Relaxed structures: Fm-3m BaF2(111) on P63/mmc Li3P(10-10)

2 cells of BaF2(111) on 1 of Li3P(10-10), with [10-1] along [1-210]; the film is strained by −0.1% and −3.0% in the plane and +1.5% along its normal. The learned potential PET-MAD placed the film on the substrate, for up to three pairs of terminations. DFT then relaxed up to 6 Å on each side of the interface, with the rest of the substrate held and the rest of the film rigid, and the same atoms of each slab alone.

The interface (12 Ba, 24 F, 42 Li and 14 P atoms), relaxed in r2SCAN+rVV10:
92
Lattice="4.221 0 0 0 7.5338 0 0 0 60.48" pbc="T T F"
Li 2.117 5.649 6.995
P 0.005 5.648 8.207
Li 0.002 0.558 8.263
Li 4.218 3.203 8.263
P 2.112 1.881 9.265
Li 2.108 4.408 9.398
Li 2.113 6.889 9.402
Li 0.001 1.877 10.573
Li 0.002 5.645 10.622
Li 2.108 0.635 11.807
Li 2.11 3.132 11.806
P 2.112 5.651 11.828
P 0 1.883 13.019
Li 0 4.399 13.019
Li 0 6.902 13.019
Li 2.111 1.883 14.238
Li 2.111 5.65 14.238
Li 0 0.632 15.456
Li 0 3.135 15.456
P 0 5.65 15.456
P 2.111 1.883 16.675
Li 2.111 4.399 16.675
Li 2.111 6.902 16.675
Li 0 1.883 17.893
Li 0 5.65 17.893
Li 2.111 0.632 19.112
Li 2.111 3.135 19.112
P 2.111 5.65 19.112
P 0 1.883 20.33
Li 0 4.399 20.33
Li 0 6.902 20.33
Li 2.111 1.883 21.549
Li 2.111 5.65 21.549
Li 0 0.632 22.767
Li 0 3.135 22.767
P 0 5.65 22.767
P 2.111 1.883 23.986
Li 2.111 4.399 23.986
Li 2.111 6.902 23.986
Li 0 1.883 25.204
Li 0 5.65 25.204
Li 2.111 0.632 26.423
Li 2.111 3.135 26.423
P 2.111 5.65 26.423
P 4.219 1.916 27.588
Li 4.22 4.402 27.596
Li 0 6.901 27.656
Li 2.108 2.051 28.808
Li 2.11 5.509 28.969
Li 4.218 0.778 29.837
Li 4.219 3.288 30.271
P 4.22 5.816 30.289
Li 2.108 7.087 30.977
P 2.108 1.987 31.194
Li 2.107 4.482 31.674
Li 4.219 1.315 32.202
F 2.107 4.798 33.527
F 4.218 0.985 33.939
Ba 4.218 6.012 34.535
Ba 2.107 2.301 34.613
F 4.218 3.588 35.521
F 2.107 7.265 35.496
F 4.218 6.014 37.229
F 2.107 2.257 37.28
Ba 4.218 3.533 38.204
Ba 2.107 7.291 38.175
F 4.218 1.039 39.119
F 2.107 4.806 39.119
F 4.219 3.519 40.877
F 2.108 7.285 40.877
Ba 4.218 1.024 41.802
Ba 2.107 4.79 41.802
F 2.107 2.295 42.725
F 4.218 6.062 42.725
F 4.219 1.007 44.483
F 2.108 4.774 44.483
Ba 2.107 2.279 45.407
Ba 4.218 6.046 45.407
F 4.218 3.55 46.33
F 2.107 7.317 46.33
F 2.108 2.263 48.088
F 4.219 6.03 48.088
Ba 4.215 3.54 49.024
Ba 2.104 7.307 49.024
F 4.218 1.05 49.965
F 2.108 4.817 49.965
F 4.219 3.525 51.682
F 2.108 7.292 51.682
Ba 4.216 1.03 52.626
Ba 2.106 4.797 52.626
F 2.108 2.302 53.495
F 4.219 6.069 53.495

The strained slab of Fm-3m BaF2(111) alone (12 Ba and 24 F atoms), relaxed in r2SCAN+rVV10:
36
Lattice="4.221 0 0 0 7.5338 0 0 0 33.6" pbc="T T F"
F 4.218 0.998 6.912
F 2.108 4.766 6.911
Ba 2.105 2.266 7.78
Ba 4.215 6.034 7.779
F 4.217 3.54 8.723
F 2.107 7.309 8.723
F 2.107 2.256 10.437
F 4.218 6.024 10.438
Ba 4.216 3.531 11.38
Ba 2.106 7.296 11.38
F 4.217 1.042 12.313
F 2.107 4.809 12.313
F 4.219 3.522 14.071
F 2.108 7.288 14.071
Ba 4.218 1.026 14.995
Ba 2.107 4.793 14.995
F 2.107 2.298 15.919
F 4.217 6.064 15.919
F 4.219 1.01 17.677
F 2.108 4.777 17.677
Ba 2.107 2.282 18.601
Ba 4.218 6.049 18.601
F 4.217 3.553 19.524
F 2.107 7.32 19.524
F 2.108 2.266 21.282
F 4.219 6.033 21.282
Ba 4.214 3.543 22.218
Ba 2.104 7.309 22.218
F 4.218 1.053 23.159
F 2.107 4.82 23.159
F 4.218 3.528 24.876
F 2.108 7.295 24.876
Ba 4.216 1.033 25.82
Ba 2.106 4.8 25.82
F 2.108 2.305 26.689
F 4.218 6.072 26.689
